Relaxed structures from a DFT study of Cl at the coincidence interface of Mo(110) with N-terminated TiN(111)

They can include metastable forms and reference structures, such as a clean host or a free molecule. Learned potentials proposed many of the starting structures, and made any amorphous part.

A periodic cell (ClMo82N52Ti39), relaxed in r2SCAN with the first 40 atoms held:
174
Lattice="7.2762 2.5725 0 -1.819 12.8626 0 -0.2757 -3.5504 21.373" pbc="T T T"
Ti 0.015 -1.74 17.378
Ti 2.944 -1.738 17.407
Ti 1.447 0.794 17.412
Ti 4.363 0.821 17.388
Ti 2.827 3.326 17.446
Ti 5.783 3.336 17.439
Ti 4.052 11.103 17.44
Ti -0.108 3.313 17.484
Ti 4.223 5.902 17.507
Ti -0.28 8.522 17.497
Ti 1.272 5.947 17.57
Ti 2.655 8.497 17.606
Ti 5.615 8.504 17.551
N -0.018 -0.075 18.58
N 2.939 -0.001 18.638
N 1.364 2.379 18.619
N 4.292 2.438 18.578
N 1.493 -2.5 18.743
N 5.896 0.07 18.739
N 2.763 4.922 18.721
N 5.657 4.893 18.734
N -0.099 4.889 18.769
N 4.308 7.502 18.804
N 2.532 10.395 18.79
N 5.403 10.395 18.83
N 1.118 7.726 18.938
Mo 1.327 3.854 20.045
Mo 0.167 -1.526 20.117
Mo 2.932 -1.48 20.129
Mo 4.039 3.883 20.07
Mo 5.771 6.43 20.092
Mo 2.882 6.502 20.074
Mo -0.609 1.146 20.228
Mo 2.06 1.147 20.243
Mo 4.737 1.131 20.185
Mo -0.511 8.806 20.2
Mo 3.935 11.397 20.162
Mo 0.17 6.25 20.304
Mo 4.79 8.903 20.287
Mo 2.164 9.014 20.381
Mo 1.453 3.444 1.003
Mo 4.168 3.448 1.032
Mo 6.891 3.447 1.046
Mo 5.985 6.039 0.963
Mo 0.517 6.059 1.001
Mo 3.238 6.058 0.965
Mo 2.354 8.621 1.018
Mo 5.064 8.641 1.011
Mo 2.328 0.892 1.074
Mo -0.394 8.595 1.099
Mo -1.303 11.19 1.114
Mo 1.431 11.169 1.123
Mo 4.161 11.165 1.106
Mo 3.253 13.776 1.144
Mo -0.392 4.751 3.247
Mo 2.323 4.754 3.247
Mo 0.477 2.182 3.271
Mo 3.199 2.181 3.285
Mo 5.942 2.18 3.294
Mo 5.034 4.752 3.263
Mo 1.44 7.316 3.271
Mo 4.166 7.32 3.255
Mo 0.506 9.884 3.313
Mo 3.245 9.883 3.297
Mo 5.981 9.884 3.281
Mo -0.424 12.462 3.303
Mo 2.309 12.461 3.317
Mo 5.049 12.457 3.326
Mo 2.297 0.878 5.503
Mo 1.402 3.467 5.484
Mo 4.135 3.457 5.468
Mo 6.853 3.459 5.49
Mo 0.492 6.038 5.494
Mo 3.224 6.033 5.497
Mo 5.946 6.034 5.503
Mo -0.423 8.595 5.508
Mo 2.301 8.602 5.486
Mo 5.044 8.603 5.484
Mo -1.345 11.165 5.506
Mo 1.384 11.16 5.513
Mo 4.12 11.166 5.512
Mo 3.202 13.732 5.496
Mo 1.313 -0.449 7.736
Mo 3.178 2.147 7.697
Mo 5.881 2.109 7.703
Mo 0.487 2.16 7.726
Mo 2.302 4.729 7.658
Mo 5.098 4.684 7.724
Mo -0.342 4.795 7.693
Mo -1.307 7.326 7.746
Mo 4.1 7.427 7.667
Mo 1.43 7.331 7.762
Mo 0.462 9.855 7.76
Mo 3.201 9.888 7.754
Mo 2.222 12.422 7.754
Mo 4.981 12.409 7.759
Cl 4.684 6.148 9.498
Mo 4.598 0.775 10.029
Mo -0.233 8.431 10.032
Mo -1.58 11.035 10.006
Mo 1.3 11.041 10.019
Mo 4.177 11.043 10.034
Mo 1.664 0.795 10.061
Mo 5.954 3.204 10.082
Mo -0.124 3.253 10.105
Mo 2.838 3.274 10.062
Mo 1.266 5.831 10.094
Mo 2.612 8.536 10.066
Mo 5.547 8.488 10.069
N 0.148 -0.081 11.307
N 3.078 -0.078 11.298
N 1.388 2.518 11.334
N 4.391 2.542 11.278
N -0.215 5.063 11.327
N 2.755 5.059 11.336
N 1.226 7.601 11.338
N -0.184 10.183 11.323
N 5.609 10.177 11.345
N 4.188 12.781 11.309
N 4.125 7.758 11.445
N 2.708 10.219 11.362
N 5.824 4.995 11.459
Ti 1.547 -0.925 12.537
Ti 2.931 1.682 12.527
Ti 5.87 1.66 12.535
Ti 4.261 4.294 12.475
Ti 2.769 6.756 12.503
Ti -0.021 1.642 12.602
Ti 1.314 4.223 12.573
Ti -0.179 6.766 12.626
Ti 5.656 6.781 12.567
Ti -1.685 9.339 12.583
Ti 1.239 9.33 12.605
Ti 4.155 9.361 12.647
Ti 2.666 11.931 12.559
N 0.084 -1.796 13.744
N 1.506 0.77 13.749
N 4.415 0.79 13.731
N 2.849 3.366 13.746
N 5.795 3.353 13.744
N -0.115 3.358 13.8
N 1.294 5.924 13.796
N 4.22 5.931 13.785
N -0.222 8.479 13.806
N 2.699 8.478 13.818
N 5.631 8.492 13.819
N 1.198 11.056 13.767
N 4.124 11.081 13.808
Ti 0.033 -0.086 14.993
Ti 2.962 -0.082 14.992
Ti 5.888 -0.087 15.008
Ti 1.398 2.477 14.992
Ti 4.354 2.5 14.976
Ti 2.769 5.05 15.022
Ti 5.727 5.043 15.008
Ti -0.27 10.194 15.032
Ti -0.171 5.044 15.076
Ti 1.25 7.622 15.09
Ti 4.173 7.632 15.089
Ti 2.662 10.207 15.065
Ti 5.6 10.205 15.083
N 1.498 -0.928 16.193
N 4.429 -0.92 16.226
N -0.059 1.631 16.211
N 2.892 1.643 16.185
N 5.828 1.653 16.18
N 4.27 4.205 16.234
N 1.324 4.206 16.278
N -0.203 6.768 16.339
N 2.726 6.77 16.34
N 5.661 6.766 16.306
N 1.212 9.344 16.304
N 4.129 9.341 16.339
N -1.734 9.36 16.255

A periodic cell (ClMo82N52Ti39), relaxed in r2SCAN with the first 40 atoms held:
174
Lattice="7.2762 2.5725 0 -1.819 12.8626 0 -0.2757 -3.5504 21.373" pbc="T T T"
Ti 0.015 -1.74 17.378
Ti 2.944 -1.738 17.407
Ti 1.447 0.794 17.412
Ti 4.363 0.821 17.388
Ti 2.827 3.326 17.446
Ti 5.783 3.336 17.439
Ti 4.052 11.103 17.44
Ti -0.108 3.313 17.484
Ti 4.223 5.902 17.507
Ti -0.28 8.522 17.497
Ti 1.272 5.947 17.57
Ti 2.655 8.497 17.606
Ti 5.615 8.504 17.551
N -0.018 -0.075 18.58
N 2.939 -0.001 18.638
N 1.364 2.379 18.619
N 4.292 2.438 18.578
N 1.493 -2.5 18.743
N 5.896 0.07 18.739
N 2.763 4.922 18.721
N 5.657 4.893 18.734
N -0.099 4.889 18.769
N 4.308 7.502 18.804
N 2.532 10.395 18.79
N 5.403 10.395 18.83
N 1.118 7.726 18.938
Mo 1.327 3.854 20.045
Mo 0.167 -1.526 20.117
Mo 2.932 -1.48 20.129
Mo 4.039 3.883 20.07
Mo 5.771 6.43 20.092
Mo 2.882 6.502 20.074
Mo -0.609 1.146 20.228
Mo 2.06 1.147 20.243
Mo 4.737 1.131 20.185
Mo -0.511 8.806 20.2
Mo 3.935 11.397 20.162
Mo 0.17 6.25 20.304
Mo 4.79 8.903 20.287
Mo 2.164 9.014 20.381
Mo 1.477 3.438 1.001
Mo 4.193 3.441 1.03
Mo 6.917 3.44 1.042
Mo 6.01 6.032 0.965
Mo 0.543 6.055 1.002
Mo 3.264 6.053 0.965
Mo 2.381 8.618 1.017
Mo 5.093 8.636 1.012
Mo 2.352 0.883 1.077
Mo -0.366 8.591 1.098
Mo -1.275 11.181 1.117
Mo 1.459 11.161 1.122
Mo 4.191 11.154 1.106
Mo 3.281 13.767 1.145
Mo -0.34 4.745 3.245
Mo 2.377 4.748 3.243
Mo 4.216 7.313 3.248
Mo 0.53 2.178 3.268
Mo 3.249 2.179 3.28
Mo 5.994 2.175 3.296
Mo 5.089 4.747 3.255
Mo 1.494 7.31 3.272
Mo 0.561 9.872 3.315
Mo 3.297 9.879 3.298
Mo 6.034 9.874 3.289
Mo -0.371 12.458 3.3
Mo 2.363 12.454 3.314
Mo 5.1 12.453 3.332
Mo 2.368 0.877 5.498
Mo 1.472 3.462 5.48
Mo 4.196 3.467 5.469
Mo 6.922 3.457 5.484
Mo 0.585 6.02 5.483
Mo 3.303 6.028 5.487
Mo 6.033 6.026 5.489
Mo -0.343 8.583 5.516
Mo 2.397 8.58 5.5
Mo 5.125 8.585 5.489
Mo -1.272 11.149 5.511
Mo 1.461 11.154 5.51
Mo 4.199 11.152 5.522
Mo 3.257 13.745 5.487
Mo 1.391 -0.448 7.722
Mo 0.593 2.185 7.731
Mo 3.262 2.158 7.708
Mo 5.951 2.152 7.69
Mo -0.256 4.778 7.719
Mo 2.469 4.775 7.71
Mo 5.182 4.779 7.714
Mo -1.173 7.228 7.75
Mo 1.601 7.283 7.729
Mo 4.297 7.332 7.721
Mo 2.31 12.412 7.735
Mo 4.957 12.484 7.708
Mo 0.612 9.841 7.754
Mo 3.296 9.855 7.765
Cl -0.778 8.845 9.386
Mo 1.364 11.163 10.032
Mo 1.56 0.756 10.075
Mo 4.559 0.754 10.057
Mo -0.179 3.299 10.068
Mo 2.827 3.314 10.06
Mo 5.824 3.332 10.058
Mo 1.24 5.882 10.093
Mo 4.15 5.876 10.053
Mo 2.68 8.433 10.062
Mo 5.525 8.352 10.064
Mo 4.143 10.952 10.077
Mo -1.567 11.189 10.072
N 0.04 -0.007 11.315
N 3.028 -0.009 11.329
N 1.358 2.543 11.32
N 4.345 2.538 11.299
N -0.228 5.046 11.345
N 5.655 5.094 11.344
N 2.675 10.178 11.329
N 4.173 12.778 11.295
N 2.722 5.062 11.351
N 1.218 7.614 11.351
N 4.119 7.583 11.383
N 5.504 10.096 11.43
N -0.195 10.35 11.41
Ti 5.846 1.652 12.523
Ti -0.231 6.822 12.492
Ti -1.717 9.335 12.539
Ti 1.155 9.332 12.491
Ti 2.633 11.935 12.54
Ti 1.522 -0.882 12.565
Ti -0.073 1.687 12.571
Ti 2.886 1.702 12.56
Ti 1.292 4.241 12.604
Ti 4.248 4.25 12.583
Ti 2.697 6.779 12.593
Ti 5.64 6.794 12.627
Ti 4.111 9.325 12.651
N 0.059 -1.789 13.738
N 4.395 0.79 13.73
N 5.768 3.365 13.743
N 1.448 0.82 13.757
N -0.132 3.367 13.795
N 2.814 3.378 13.77
N 1.251 5.938 13.804
N 4.204 5.935 13.824
N -0.246 8.485 13.779
N 2.648 8.474 13.823
N 5.605 8.5 13.818
N 1.176 11.066 13.762
N 4.099 11.057 13.781
Ti -0.001 -0.066 14.986
Ti 2.948 -0.072 14.998
Ti 5.876 -0.091 15
Ti 1.375 2.493 14.994
Ti 4.331 2.502 14.988
Ti 2.764 5.046 15.043
Ti 5.709 5.058 15.021
Ti -0.291 10.209 15.024
Ti -0.185 5.058 15.065
Ti 1.233 7.625 15.092
Ti 4.152 7.621 15.114
Ti 2.639 10.194 15.053
Ti 5.582 10.198 15.071
N 1.482 -0.922 16.185
N 4.415 -0.925 16.215
N -0.067 1.636 16.217
N 2.878 1.649 16.189
N 5.82 1.645 16.178
N 4.269 4.205 16.246
N -1.742 9.356 16.246
N 1.313 4.216 16.288
N -0.216 6.772 16.342
N 2.711 6.771 16.345
N 5.658 6.774 16.312
N 1.194 9.348 16.299
N 4.118 9.341 16.334

A periodic cell (ClMo82N52Ti39), relaxed in r2SCAN with the first 40 atoms held:
174
Lattice="7.2762 2.5725 0 -1.819 12.8626 0 -0.2757 -3.5504 21.373" pbc="T T T"
Ti 0.015 -1.74 17.378
Ti 2.944 -1.738 17.407
Ti 1.447 0.794 17.412
Ti 4.363 0.821 17.388
Ti 2.827 3.326 17.446
Ti 5.783 3.336 17.439
Ti 4.052 11.103 17.44
Ti -0.108 3.313 17.484
Ti 4.223 5.902 17.507
Ti -0.28 8.522 17.497
Ti 1.272 5.947 17.57
Ti 2.655 8.497 17.606
Ti 5.615 8.504 17.551
N -0.018 -0.075 18.58
N 2.939 -0.001 18.638
N 1.364 2.379 18.619
N 4.292 2.438 18.578
N 1.493 -2.5 18.743
N 5.896 0.07 18.739
N 2.763 4.922 18.721
N 5.657 4.893 18.734
N -0.099 4.889 18.769
N 4.308 7.502 18.804
N 2.532 10.395 18.79
N 5.403 10.395 18.83
N 1.118 7.726 18.938
Mo 1.327 3.854 20.045
Mo 0.167 -1.526 20.117
Mo 2.932 -1.48 20.129
Mo 4.039 3.883 20.07
Mo 5.771 6.43 20.092
Mo 2.882 6.502 20.074
Mo -0.609 1.146 20.228
Mo 2.06 1.147 20.243
Mo 4.737 1.131 20.185
Mo -0.511 8.806 20.2
Mo 3.935 11.397 20.162
Mo 0.17 6.25 20.304
Mo 4.79 8.903 20.287
Mo 2.164 9.014 20.381
Mo 1.453 3.443 1.007
Mo 4.167 3.448 1.044
Mo 6.889 3.449 1.05
Mo 5.986 6.041 0.965
Mo 0.519 6.063 1.008
Mo 3.243 6.064 0.962
Mo 2.357 8.626 1.017
Mo 5.068 8.646 1.01
Mo 2.326 0.892 1.075
Mo -0.393 8.599 1.102
Mo -1.305 11.194 1.12
Mo 1.433 11.17 1.125
Mo 4.163 11.169 1.111
Mo 3.251 13.778 1.145
Mo -0.393 4.761 3.243
Mo 0.481 2.188 3.276
Mo 3.207 2.188 3.291
Mo 5.951 2.198 3.315
Mo 2.314 4.75 3.26
Mo 5.029 4.758 3.257
Mo 1.444 7.321 3.277
Mo 4.166 7.326 3.253
Mo 0.512 9.889 3.319
Mo 3.25 9.888 3.301
Mo 5.983 9.892 3.291
Mo -0.418 12.464 3.299
Mo 2.314 12.477 3.328
Mo 5.049 12.466 3.339
Mo 2.275 0.864 5.499
Mo 1.408 3.468 5.469
Mo 4.124 3.468 5.482
Mo 6.839 3.471 5.501
Mo 0.513 6.046 5.489
Mo 3.229 6.047 5.494
Mo 5.936 6.036 5.46
Mo -0.414 8.612 5.52
Mo 2.324 8.61 5.507
Mo 5.048 8.622 5.487
Mo -1.349 11.174 5.519
Mo 1.398 11.163 5.511
Mo 4.125 11.174 5.524
Mo 3.202 13.745 5.517
Mo 1.333 -0.467 7.713
Mo 3.176 2.112 7.703
Mo 5.882 2.156 7.726
Mo 2.468 4.85 7.731
Mo 5.039 4.783 7.733
Mo -0.426 4.862 7.695
Mo 1.459 7.342 7.747
Mo 4.201 7.37 7.715
Mo -1.294 7.349 7.75
Mo 0.462 9.882 7.764
Mo 3.227 9.877 7.761
Mo 2.223 12.429 7.755
Mo 4.968 12.431 7.77
Cl 0.826 2.779 7.916
Mo 1.716 0.77 10.049
Mo 4.593 0.772 10.037
Mo -0.179 3.365 10.02
Mo 2.684 8.447 10.042
Mo 5.591 8.429 10.039
Mo -0.21 8.452 10.043
Mo 1.303 11.027 10.025
Mo 4.187 11.035 10.037
Mo -1.586 11.067 10.009
Mo 2.94 3.289 10.126
Mo 5.911 3.29 10.103
Mo 1.259 5.889 10.074
Mo 4.204 5.889 10.063
N 0.136 -0.054 11.284
N 3.064 -0.091 11.292
N 1.391 2.534 11.277
N 4.412 2.525 11.319
N -0.199 5.044 11.334
N 5.717 5.1 11.323
N -0.191 10.19 11.319
N 2.712 10.173 11.334
N 5.615 10.16 11.338
N 4.188 12.776 11.306
N 2.762 5.092 11.352
N 1.24 7.607 11.353
N 4.155 7.622 11.351
Ti 1.532 -0.932 12.534
Ti -0.02 1.666 12.535
Ti 2.922 1.664 12.525
Ti 5.874 1.652 12.518
Ti 2.663 11.911 12.545
Ti 1.344 4.209 12.568
Ti 4.283 4.251 12.584
Ti -0.192 6.759 12.621
Ti 2.735 6.779 12.612
Ti 5.673 6.781 12.607
Ti -1.683 9.327 12.568
Ti 1.239 9.331 12.595
Ti 4.163 9.333 12.608
N 0.078 -1.801 13.736
N 1.476 0.781 13.72
N 4.416 0.779 13.723
N 5.804 3.357 13.728
N -0.099 3.358 13.777
N 2.846 3.357 13.752
N 1.284 5.917 13.807
N 4.225 5.931 13.805
N -0.221 8.475 13.798
N 2.701 8.481 13.818
N 5.628 8.489 13.82
N 1.194 11.055 13.757
N 4.123 11.053 13.777
Ti 0.021 -0.078 14.979
Ti 2.959 -0.09 14.984
Ti 5.89 -0.094 15.003
Ti 1.395 2.479 14.978
Ti 4.352 2.491 14.98
Ti 5.729 5.049 15.005
Ti 2.775 5.051 15.031
Ti -0.275 10.195 15.025
Ti -0.162 5.048 15.068
Ti 1.246 7.624 15.097
Ti 4.178 7.625 15.091
Ti 2.662 10.191 15.052
Ti 5.596 10.199 15.071
N 1.491 -0.927 16.186
N 4.425 -0.926 16.215
N -0.056 1.631 16.207
N 2.888 1.64 16.18
N 5.829 1.645 16.174
N 4.275 4.201 16.236
N -1.734 9.354 16.25
N 1.325 4.202 16.28
N -0.206 6.768 16.34
N 2.726 6.77 16.342
N 5.667 6.768 16.306
N 1.209 9.346 16.304
N 4.129 9.339 16.337

A periodic cell (ClMo83N52Ti39), relaxed in r2SCAN with the first 40 atoms held:
175
Lattice="7.2762 2.5725 0 -1.819 12.8626 0 -0.2757 -3.5504 21.373" pbc="T T T"
Ti 0.015 -1.74 17.378
Ti 2.944 -1.738 17.407
Ti 1.447 0.794 17.412
Ti 4.363 0.821 17.388
Ti 2.827 3.326 17.446
Ti 5.783 3.336 17.439
Ti 4.052 11.103 17.44
Ti -0.108 3.313 17.484
Ti 4.223 5.902 17.507
Ti -0.28 8.522 17.497
Ti 1.272 5.947 17.57
Ti 2.655 8.497 17.606
Ti 5.615 8.504 17.551
N -0.018 -0.075 18.58
N 2.939 -0.001 18.638
N 1.364 2.379 18.619
N 4.292 2.438 18.578
N 1.493 -2.5 18.743
N 5.896 0.07 18.739
N 2.763 4.922 18.721
N 5.657 4.893 18.734
N -0.099 4.889 18.769
N 4.308 7.502 18.804
N 2.532 10.395 18.79
N 5.403 10.395 18.83
N 1.118 7.726 18.938
Mo 1.327 3.854 20.045
Mo 0.167 -1.526 20.117
Mo 2.932 -1.48 20.129
Mo 4.039 3.883 20.07
Mo 5.771 6.43 20.092
Mo 2.882 6.502 20.074
Mo -0.609 1.146 20.228
Mo 2.06 1.147 20.243
Mo 4.737 1.131 20.185
Mo -0.511 8.806 20.2
Mo 3.935 11.397 20.162
Mo 0.17 6.25 20.304
Mo 4.79 8.903 20.287
Mo 2.164 9.014 20.381
Mo 1.463 3.443 0.999
Mo 4.176 3.448 1.023
Mo 6.9 3.444 1.035
Mo 5.997 6.037 0.96
Mo 0.528 6.062 0.997
Mo 3.248 6.061 0.958
Mo 2.367 8.626 1.01
Mo 5.077 8.643 1.006
Mo 2.335 0.891 1.071
Mo -0.383 8.599 1.092
Mo -1.292 11.187 1.107
Mo 1.443 11.168 1.117
Mo 4.174 11.164 1.101
Mo 3.261 13.778 1.14
Mo -0.364 4.761 3.239
Mo 2.348 4.758 3.233
Mo 5.056 4.759 3.234
Mo 4.199 7.332 3.228
Mo 0.499 2.19 3.26
Mo 3.218 2.182 3.281
Mo 5.945 2.177 3.274
Mo 1.463 7.329 3.254
Mo 0.529 9.885 3.303
Mo 3.269 9.892 3.289
Mo 6.005 9.888 3.281
Mo -0.405 12.462 3.286
Mo 2.326 12.462 3.31
Mo 5.066 12.457 3.317
Mo 6.839 3.414 5.42
Mo 3.295 6.096 5.42
Mo 2.314 0.877 5.478
Mo 1.425 3.474 5.47
Mo 4.126 3.475 5.481
Mo 6.005 6.044 5.479
Mo 0.558 6.058 5.465
Mo -0.385 8.606 5.5
Mo 2.363 8.625 5.486
Mo 5.094 8.626 5.473
Mo -1.333 11.148 5.49
Mo 1.411 11.165 5.499
Mo 4.151 11.172 5.509
Mo 3.211 13.729 5.492
Mo 0.361 1.802 7.622
Mo 1.361 -0.519 7.722
Mo 3.219 2.089 7.713
Mo 5.859 2.077 7.711
Mo 5.147 4.778 7.714
Mo -0.355 4.874 7.698
Mo 2.639 5.105 7.659
Mo -1.266 7.345 7.747
Mo 1.472 7.411 7.724
Mo 4.26 7.421 7.733
Mo 2.25 12.409 7.737
Mo 0.49 9.862 7.762
Mo 3.262 9.885 7.755
Mo 5.002 12.424 7.762
Cl 1.37 3.531 8.58
Mo 4.595 0.754 10.042
Mo -0.215 8.473 10.039
Mo 2.684 8.48 10.048
Mo 5.567 8.473 10.048
Mo -1.601 11.092 10.042
Mo 1.308 11.059 10.024
Mo 4.181 11.054 10.034
Mo 1.607 0.728 10.118
Mo 5.873 3.3 10.065
Mo -0.343 3.391 10.087
Mo 4.151 5.933 10.097
Mo 1.193 5.991 10.069
Mo 3.063 3.354 10.167
N 3.073 -0.078 11.312
N 0.071 -0.042 11.313
N 1.373 2.549 11.274
N 1.235 7.626 11.35
N -0.192 10.201 11.322
N 2.707 10.192 11.341
N 5.606 10.184 11.35
N 4.172 12.776 11.325
N 4.442 2.481 11.365
N -0.218 5.089 11.358
N 2.708 5.119 11.357
N 5.65 5.077 11.388
N 4.145 7.647 11.371
Ti 1.538 -0.927 12.526
Ti 2.896 1.659 12.538
Ti -0.029 1.656 12.577
Ti 5.867 1.651 12.556
Ti 1.33 4.196 12.57
Ti 4.273 4.246 12.604
Ti -0.197 6.77 12.636
Ti 2.727 6.781 12.627
Ti 5.668 6.792 12.622
Ti -1.695 9.341 12.575
Ti 1.232 9.341 12.606
Ti 4.154 9.348 12.619
Ti 2.647 11.921 12.552
N 0.079 -1.794 13.749
N 1.469 0.781 13.732
N 4.414 0.78 13.739
N -0.115 3.364 13.788
N 2.832 3.357 13.764
N 5.787 3.361 13.757
N 1.276 5.923 13.815
N 4.213 5.939 13.818
N -0.23 8.483 13.807
N 2.692 8.486 13.825
N 5.618 8.498 13.832
N 1.188 11.058 13.764
N 4.117 11.06 13.79
Ti 0.018 -0.071 14.985
Ti 2.952 -0.083 14.983
Ti 5.889 -0.096 15.017
Ti 1.384 2.488 14.983
Ti 4.34 2.495 14.992
Ti 2.759 5.056 15.04
Ti 5.716 5.06 15.016
Ti -0.282 10.2 15.028
Ti -0.168 5.056 15.075
Ti 1.242 7.632 15.109
Ti 4.164 7.638 15.102
Ti 2.66 10.194 15.061
Ti 5.593 10.205 15.081
N 1.489 -0.925 16.191
N 4.419 -0.923 16.218
N -0.063 1.634 16.213
N 2.882 1.64 16.184
N 5.826 1.648 16.178
N 4.269 4.204 16.241
N 1.319 4.206 16.287
N -0.208 6.771 16.344
N 2.722 6.773 16.345
N 5.662 6.772 16.309
N 1.206 9.35 16.307
N 4.127 9.344 16.342
N -1.734 9.357 16.257

A slab (ClMo83N52Ti39), relaxed in r2SCAN with the first 40 atoms held:
175
Lattice="7.2762 2.5725 0 -1.819 12.8626 0 0 0 32.88" pbc="T T F"
Ti 1.447 0.794 12.41
Ti 2.827 3.326 12.444
Ti 5.783 3.336 12.438
Ti 1.125 11.125 12.406
Ti 4.052 11.103 12.439
Ti 2.544 13.684 12.387
Ti 5.472 13.695 12.376
Ti -0.108 3.313 12.483
Ti 4.223 5.902 12.506
Ti -0.28 8.522 12.495
Ti 5.615 8.504 12.55
Ti 1.272 5.947 12.568
Ti 2.655 8.497 12.605
N 1.364 2.379 13.618
N 4.292 2.438 13.577
N 1.12 12.862 13.637
N 5.439 15.36 13.578
N 2.763 4.922 13.72
N 5.657 4.893 13.733
N -0.326 10.363 13.742
N 4.077 12.933 13.737
N -0.099 4.889 13.768
N 4.308 7.502 13.803
N 2.532 10.395 13.789
N 5.403 10.395 13.829
N 1.118 7.726 13.937
Mo 1.327 3.854 15.044
Mo 4.039 3.883 15.068
Mo 5.771 6.43 15.09
Mo 2.882 6.502 15.072
Mo 1.113 11.383 15.127
Mo 5.624 13.909 15.115
Mo 2.06 1.147 15.241
Mo 6.667 3.719 15.226
Mo -0.511 8.806 15.199
Mo 3.935 11.397 15.161
Mo 2.918 13.994 15.183
Mo 0.17 6.25 15.302
Mo 4.79 8.903 15.285
Mo 2.164 9.014 15.379
N 1.363 2.516 6.519
N 4.303 2.508 6.507
N 5.698 5.094 6.538
N -0.303 10.194 6.533
N 1.09 12.778 6.503
N 4.032 12.771 6.515
N 5.425 15.36 6.5
N -0.176 5.085 6.577
N 2.76 5.092 6.558
N 1.231 7.635 6.587
N 4.165 7.645 6.587
N 2.636 10.193 6.555
N 5.572 10.198 6.574
Ti -0.105 1.63 7.283
Ti 2.834 1.625 7.273
Ti 1.299 4.21 7.33
Ti 4.235 4.208 7.303
Ti -0.384 11.911 7.28
Ti 2.557 11.912 7.297
Ti 5.498 11.915 7.321
Ti 3.952 14.485 7.273
Ti -0.235 6.781 7.385
Ti 2.702 6.784 7.379
Ti 5.639 6.787 7.36
Ti 1.163 9.346 7.35
Ti 4.104 9.349 7.372
N 1.431 0.797 8.807
N 2.819 3.378 8.849
N 5.766 3.375 8.823
N 1.159 11.055 8.845
N 2.554 13.647 8.806
N 5.497 13.635 8.82
N -0.117 3.372 8.877
N 1.288 5.933 8.917
N 4.218 5.938 8.902
N -0.245 8.485 8.899
N 2.691 8.491 8.92
N 5.625 8.498 8.921
N 4.093 11.053 8.874
Ti 1.372 2.463 9.945
Ti 5.44 15.339 9.95
Ti 4.321 2.473 9.951
Ti 5.705 5.047 9.968
Ti 2.76 5.055 10.001
Ti -0.303 10.2 9.984
Ti 2.643 10.196 10.017
Ti 5.591 10.204 10.05
Ti 1.105 12.768 9.954
Ti 4.035 12.773 9.964
Ti -0.168 5.066 10.06
Ti 1.248 7.634 10.095
Ti 4.177 7.642 10.088
N -0.066 1.634 11.197
N 2.874 1.64 11.173
N 4.273 4.203 11.227
N -0.345 11.934 11.176
N 2.589 11.936 11.207
N 5.526 11.935 11.243
N 3.993 14.505 11.169
N 1.329 4.203 11.272
N -0.211 6.778 11.333
N 2.729 6.773 11.337
N 5.67 6.769 11.3
N 1.194 9.359 11.295
N 4.12 9.353 11.33
Mo 2.982 2.507 17.34
Mo 5.729 2.49 17.34
Mo 0.262 2.512 17.375
Mo 2.099 5.074 17.387
Mo 4.808 5.091 17.384
Mo -0.624 12.756 17.376
Mo 2.092 12.761 17.408
Mo 4.814 12.76 17.42
Mo -0.647 5.049 17.472
Mo 1.177 7.625 17.498
Mo 3.91 7.616 17.48
Mo 0.252 10.207 17.454
Mo 2.998 10.228 17.516
Mo 5.717 10.214 17.49
Mo 2.081 1.207 19.627
Mo 1.2 3.768 19.636
Mo 3.923 3.771 19.619
Mo 6.64 3.773 19.624
Mo -1.581 11.501 19.647
Mo 2.977 14.069 19.641
Mo 0.273 6.337 19.677
Mo 3.008 6.338 19.667
Mo 5.744 6.332 19.655
Mo -0.657 8.922 19.682
Mo 2.077 8.918 19.69
Mo 4.814 8.917 19.7
Mo 1.143 11.499 19.66
Mo 3.882 11.502 19.677
Mo 0.263 2.476 21.879
Mo 2.995 2.488 21.874
Mo 5.723 2.492 21.884
Mo 2.094 5.048 21.874
Mo -0.635 5.051 21.887
Mo 4.821 5.051 21.874
Mo 1.173 7.633 21.894
Mo 3.908 7.625 21.885
Mo 0.251 10.221 21.895
Mo 2.982 10.218 21.902
Mo 5.72 10.208 21.886
Mo -0.649 12.783 21.88
Mo 2.082 12.801 21.88
Mo 4.805 12.787 21.887
Mo 2.093 1.225 24.085
Mo 1.185 3.773 24.109
Mo 3.944 3.758 24.124
Mo 6.648 3.762 24.127
Mo 0.263 6.347 24.125
Mo 2.997 6.342 24.114
Mo 5.728 6.342 24.133
Mo -0.658 8.933 24.14
Mo 2.074 8.913 24.131
Mo 4.813 8.918 24.127
Mo -1.586 11.513 24.149
Mo 1.145 11.509 24.143
Mo 3.878 11.484 24.102
Mo 3.002 14.063 24.128
Mo 0.337 2.496 26.209
Mo 2.965 2.472 26.19
Mo -0.607 5.068 26.244
Mo 2.12 5.067 26.232
Mo 4.806 5.118 26.215
Mo 1.17 7.631 26.247
Mo 3.933 7.614 26.248
Mo 2.969 10.208 26.234
Mo 5.688 10.218 26.235
Mo 2.028 12.762 26.205
Mo 0.28 10.166 26.286
Mo 4.766 12.706 26.28
Mo -0.641 12.845 26.282
Cl -1.169 11.222 28.13
